Relaxed structures: Fm-3m KF(100) on R-3m RbNdS2(10-14)

11 cells of KF(100) on 4 of RbNdS2(10-14), with [013] along [1-210]; the film is strained by +2.1% and −2.9% in the plane and +0.4% along its normal. The learned potential PET-MAD placed the film on the substrate, for up to three pairs of terminations. DFT then relaxed up to 6 Å on each side of the interface, with the rest of the substrate held and the rest of the film rigid, and the same atoms of each slab alone.

The interface (77 F, 77 K, 24 Nd, 24 Rb and 48 S atoms), relaxed in r2SCAN+rVV10:
250
Lattice="-8.3916 0 0 -4.1958 -18.0893 0 0 0 48" pbc="T T F"
S -8.389 -16.372 6.63
S -4.193 -16.372 6.63
Rb -10.484 -9.932 6.641
Rb -6.288 -9.932 6.641
S -8.389 -7.328 6.63
S -4.193 -7.328 6.63
Rb -6.288 -0.887 6.641
Rb -2.093 -0.887 6.641
Nd -10.49 -14.542 6.941
Nd -6.294 -14.542 6.941
Nd -6.294 -5.498 6.941
Nd -2.098 -5.498 6.941
S -8.39 -12.529 6.991
S -4.194 -12.529 6.991
S -8.39 -3.484 6.991
S -4.194 -3.484 6.991
S -10.49 -14.369 9.745
S -6.294 -14.369 9.745
S -6.294 -5.324 9.745
S -2.098 -5.324 9.745
Rb -8.39 -16.934 9.894
Rb -4.194 -16.934 9.894
Nd -8.393 -12.355 9.873
Nd -4.197 -12.355 9.873
Rb -8.39 -7.89 9.894
Rb -4.194 -7.89 9.894
Nd -8.393 -3.311 9.873
Nd -4.197 -3.311 9.873
S -10.491 -10.415 10.07
S -6.295 -10.415 10.07
S -6.295 -1.371 10.07
S -2.099 -1.371 10.07
S -8.392 -12.299 12.812
S -4.196 -12.299 12.812
S -8.392 -3.254 12.812
S -4.196 -3.254 12.812
Rb -10.489 -14.884 13.018
Rb -6.294 -14.884 13.018
Nd -10.49 -10.362 13.018
Nd -6.294 -10.362 13.018
Rb -6.294 -5.839 13.018
Rb -2.098 -5.839 13.018
Nd -6.294 -1.317 13.018
Nd -2.098 -1.317 13.018
S -8.392 -17.469 13.224
S -4.196 -17.469 13.224
S -8.392 -8.425 13.224
S -4.196 -8.425 13.224
S -10.489 -10.352 15.881
S -6.294 -10.352 15.881
S -6.294 -1.308 15.881
S -2.098 -1.308 15.881
Nd -8.392 -17.46 16.087
Nd -4.196 -17.46 16.087
Rb -8.392 -12.938 16.087
Rb -4.196 -12.938 16.087
Nd -8.392 -8.415 16.087
Nd -4.196 -8.415 16.087
Rb -8.392 -3.893 16.087
Rb -4.196 -3.893 16.087
S -10.49 -15.523 16.292
S -6.294 -15.523 16.292
S -6.294 -6.478 16.292
S -2.098 -6.478 16.292
S -8.377 -8.384 18.947
S -8.394 -17.416 18.96
S -4.193 -17.418 18.986
S -4.191 -8.375 18.951
Rb -10.495 -10.977 19.067
Nd -2.079 -6.438 19.15
Rb -2.099 -1.929 19.117
Nd -10.485 -15.471 19.176
Nd -6.3 -15.477 19.197
Rb -6.282 -10.967 19.165
Nd -6.287 -6.436 19.178
Rb -6.275 -1.929 19.176
S -4.205 -13.564 19.348
S -8.375 -4.496 19.338
S -8.389 -13.53 19.377
S -4.183 -4.532 19.376
S -2.018 -6.42 22.005
Rb -8.389 -18.01 22.12
S -10.456 -15.391 22.074
S -6.32 -15.382 22.118
Rb -4.175 -8.98 22.105
Rb -8.397 -8.928 22.106
S -6.305 -6.383 22.098
Rb -12.563 -18.002 22.229
Nd -4.199 -13.454 22.188
Nd -8.442 -13.312 22.237
S -10.565 -11.496 22.228
Nd -4.144 -4.499 22.226
Nd -8.396 -4.343 22.186
S -2.129 -2.521 22.317
S -6.285 -11.544 22.486
S -6.251 -2.577 22.472
F -3.822 -5.25 24.528
F -4.028 -13.807 24.597
F -8.775 -12.817 24.626
F -8.595 -4.28 24.626
K -9.642 -6.609 25.122
K -5.091 -16.326 25.224
K -10.02 -14.981 25.237
K -3.013 -11.393 25.217
K -7.92 -9.98 25.297
K -6.2 -4.865 25.306
K -2.599 -3.047 25.331
K -7.56 -1.68 25.277
K -6.386 -13.099 25.366
F -2.138 -8.982 25.431
K -4.703 -8.079 25.352
F -10.994 -17.335 25.455
F -7.199 -7.468 25.54
F -1.648 -0.651 25.534
K -4.224 -0.003 25.522
F -7.528 -15.61 25.621
F -5.424 -10.528 25.674
F -5.09 -2.452 25.729
K -10.932 -17.253 28.019
F -4.966 -16.29 28.034
F -10.001 -14.727 28.013
F -6.478 -13.063 28.049
K -8.959 -12.341 28.045
F -3.002 -11.495 28.012
F -8.054 -9.906 28.017
K -2.118 -8.979 27.995
F -4.583 -8.052 28.025
K -7.149 -7.39 28.043
F -9.627 -6.464 27.975
F -6.152 -4.92 28.029
F -8.422 -18.025 28.121
K -7.485 -15.561 28.09
K -4.03 -13.893 28.069
K -5.496 -10.577 28.116
K -3.669 -5.623 28.06
K -8.588 -4.072 28.06
F -2.622 -3.24 28.058
K -5.154 -2.413 28.148
F -7.666 -1.66 28.06
K -1.706 -0.704 28.056
K -8.413 -18.026 30.697
F -10.893 -17.203 30.697
K -4.98 -16.381 30.697
F -7.46 -15.559 30.697
K -9.939 -14.736 30.697
F -4.027 -13.914 30.697
K -6.506 -13.092 30.697
F -8.985 -12.27 30.697
K -3.073 -11.447 30.697
F -5.553 -10.625 30.697
K -8.032 -9.803 30.697
F -2.12 -8.981 30.697
K -4.599 -8.159 30.697
F -7.078 -7.336 30.697
K -9.558 -6.514 30.697
F -3.645 -5.692 30.697
K -6.125 -4.87 30.697
F -8.604 -4.047 30.697
K -2.692 -3.225 30.697
F -5.171 -2.403 30.697
K -7.65 -1.581 30.697
F -1.738 -0.758 30.697
F -8.413 -18.026 33.345
K -10.893 -17.203 33.345
F -4.98 -16.381 33.345
K -7.46 -15.559 33.345
F -9.939 -14.736 33.345
K -4.027 -13.914 33.345
F -6.506 -13.092 33.345
K -8.985 -12.27 33.345
F -3.073 -11.447 33.345
K -5.553 -10.625 33.345
F -8.032 -9.803 33.345
K -2.12 -8.981 33.345
F -4.599 -8.159 33.345
K -7.078 -7.336 33.345
F -9.558 -6.514 33.345
K -3.645 -5.692 33.345
F -6.125 -4.87 33.345
K -8.604 -4.047 33.345
F -2.692 -3.225 33.345
K -5.171 -2.403 33.345
F -7.65 -1.581 33.345
K -1.738 -0.758 33.345
K -8.413 -18.026 35.992
F -10.893 -17.203 35.992
K -4.98 -16.381 35.992
F -7.46 -15.559 35.992
K -9.939 -14.736 35.992
F -4.027 -13.914 35.992
K -6.506 -13.092 35.992
F -8.985 -12.27 35.992
K -3.073 -11.447 35.992
F -5.553 -10.625 35.992
K -8.032 -9.803 35.992
F -2.12 -8.981 35.992
K -4.599 -8.159 35.992
F -7.078 -7.336 35.992
K -9.558 -6.514 35.992
F -3.645 -5.692 35.992
K -6.125 -4.87 35.992
F -8.604 -4.047 35.992
K -2.692 -3.225 35.992
F -5.171 -2.403 35.992
K -7.65 -1.581 35.992
F -1.738 -0.758 35.992
K -10.884 -17.195 38.641
K -7.451 -15.551 38.641
K -4.018 -13.906 38.641
K -8.976 -12.262 38.641
K -5.544 -10.617 38.641
K -2.111 -8.973 38.641
K -7.069 -7.328 38.641
K -3.636 -5.684 38.641
K -8.595 -4.039 38.641
K -5.162 -2.395 38.641
K -1.729 -0.75 38.641
F -8.412 -18.021 38.653
F -4.979 -16.377 38.653
F -9.938 -14.732 38.653
F -6.505 -13.088 38.653
F -3.072 -11.443 38.653
F -8.03 -9.799 38.653
F -4.597 -8.154 38.653
F -9.556 -6.51 38.653
F -6.123 -4.865 38.653
F -2.69 -3.221 38.653
F -7.649 -1.576 38.653
K -8.413 -18.025 41.291
F -10.895 -17.203 41.269
K -4.981 -16.38 41.291
F -7.462 -15.559 41.269
K -9.939 -14.736 41.291
F -4.029 -13.915 41.269
K -6.506 -13.091 41.291
F -8.987 -12.27 41.269
K -3.073 -11.447 41.291
F -5.554 -10.625 41.269
K -8.032 -9.802 41.291
F -2.122 -8.981 41.269
K -4.599 -8.158 41.291
F -7.08 -7.337 41.269
K -9.558 -6.513 41.291
F -3.647 -5.692 41.269
K -6.125 -4.869 41.291
F -8.606 -4.048 41.269
K -2.692 -3.224 41.291
F -5.173 -2.403 41.269
K -7.651 -1.58 41.291
F -1.74 -0.759 41.269

The strained slab of Fm-3m KF(100) alone (77 F and 77 K atoms), relaxed in r2SCAN+rVV10:
154
Lattice="-8.3916 0 0 -4.1958 -18.0893 0 0 0 30.24" pbc="T T F"
K -8.392 -17.995 7.173
F -10.872 -17.173 7.191
K -4.959 -16.35 7.173
F -7.439 -15.528 7.191
K -9.918 -14.706 7.173
F -4.006 -13.884 7.191
K -6.485 -13.061 7.173
F -8.965 -12.239 7.191
K -3.052 -11.417 7.173
F -5.532 -10.595 7.191
K -8.01 -9.773 7.173
F -2.099 -8.95 7.191
K -4.577 -8.128 7.173
F -7.058 -7.306 7.191
K -9.536 -6.483 7.173
F -3.625 -5.661 7.191
K -6.103 -4.839 7.173
F -8.583 -4.017 7.191
K -2.67 -3.195 7.173
F -5.151 -2.372 7.191
K -7.629 -1.55 7.173
F -1.718 -0.728 7.191
F -8.393 -17.995 9.818
K -10.871 -17.173 9.826
F -4.96 -16.35 9.818
K -7.438 -15.528 9.826
F -9.919 -14.706 9.818
K -4.005 -13.884 9.826
F -6.486 -13.061 9.818
K -8.964 -12.239 9.826
F -3.053 -11.417 9.818
K -5.531 -10.595 9.826
F -8.011 -9.772 9.818
K -2.098 -8.95 9.826
F -4.579 -8.128 9.818
K -7.057 -7.306 9.826
F -9.537 -6.483 9.818
K -3.624 -5.661 9.826
F -6.104 -4.839 9.818
K -8.582 -4.017 9.826
F -2.671 -3.195 9.818
K -5.149 -2.373 9.826
F -7.63 -1.55 9.818
K -1.717 -0.728 9.826
K -8.391 -17.995 12.472
F -10.871 -17.173 12.472
K -4.958 -16.351 12.472
F -7.438 -15.529 12.472
K -9.917 -14.706 12.472
F -4.005 -13.884 12.472
K -6.484 -13.062 12.472
F -8.963 -12.24 12.472
K -3.051 -11.418 12.472
F -5.531 -10.595 12.472
K -8.01 -9.773 12.472
F -2.098 -8.951 12.472
K -4.577 -8.129 12.472
F -7.056 -7.306 12.472
K -9.536 -6.484 12.472
F -3.623 -5.662 12.472
K -6.103 -4.84 12.472
F -8.582 -4.017 12.472
K -2.67 -3.195 12.472
F -5.149 -2.373 12.472
K -7.629 -1.551 12.472
F -1.716 -0.728 12.472
F -8.391 -17.995 15.12
K -10.871 -17.173 15.12
F -4.958 -16.351 15.12
K -7.438 -15.529 15.12
F -9.917 -14.706 15.12
K -4.005 -13.884 15.12
F -6.484 -13.062 15.12
K -8.963 -12.24 15.12
F -3.051 -11.418 15.12
K -5.531 -10.595 15.12
F -8.01 -9.773 15.12
K -2.098 -8.951 15.12
F -4.577 -8.129 15.12
K -7.056 -7.306 15.12
F -9.536 -6.484 15.12
K -3.623 -5.662 15.12
F -6.103 -4.84 15.12
K -8.582 -4.017 15.12
F -2.67 -3.195 15.12
K -5.149 -2.373 15.12
F -7.629 -1.551 15.12
K -1.716 -0.728 15.12
K -8.391 -17.995 17.768
F -10.871 -17.173 17.768
K -4.958 -16.351 17.768
F -7.438 -15.529 17.768
K -9.917 -14.706 17.768
F -4.005 -13.884 17.768
K -6.484 -13.062 17.768
F -8.963 -12.24 17.768
K -3.051 -11.418 17.768
F -5.531 -10.595 17.768
K -8.01 -9.773 17.768
F -2.098 -8.951 17.768
K -4.577 -8.129 17.768
F -7.056 -7.306 17.768
K -9.536 -6.484 17.768
F -3.623 -5.662 17.768
K -6.103 -4.84 17.768
F -8.582 -4.017 17.768
K -2.67 -3.195 17.768
F -5.149 -2.373 17.768
K -7.629 -1.551 17.768
F -1.716 -0.728 17.768
F -8.39 -17.991 20.429
K -10.862 -17.165 20.417
F -4.957 -16.347 20.429
K -7.429 -15.521 20.417
F -9.916 -14.702 20.429
K -3.996 -13.876 20.417
F -6.483 -13.058 20.429
K -8.955 -12.232 20.417
F -3.05 -11.413 20.429
K -5.522 -10.587 20.417
F -8.008 -9.769 20.429
K -2.089 -8.943 20.417
F -4.575 -8.124 20.429
K -7.048 -7.298 20.417
F -9.534 -6.48 20.429
K -3.615 -5.654 20.417
F -6.101 -4.835 20.429
K -8.573 -4.009 20.417
F -2.668 -3.191 20.429
K -5.14 -2.365 20.417
F -7.627 -1.546 20.429
K -1.707 -0.72 20.417
F -10.873 -17.173 23.044
F -7.44 -15.529 23.044
F -4.007 -13.884 23.044
F -8.965 -12.24 23.044
F -5.532 -10.595 23.044
F -2.1 -8.951 23.044
F -7.058 -7.306 23.044
F -3.625 -5.662 23.044
F -8.584 -4.018 23.044
F -5.151 -2.373 23.044
F -1.718 -0.729 23.044
K -8.392 -17.995 23.067
K -4.959 -16.35 23.067
K -9.917 -14.706 23.067
K -6.484 -13.061 23.067
K -3.051 -11.417 23.067
K -8.01 -9.772 23.067
K -4.577 -8.128 23.067
K -9.536 -6.483 23.067
K -6.103 -4.839 23.067
K -2.67 -3.194 23.067
K -7.629 -1.55 23.067
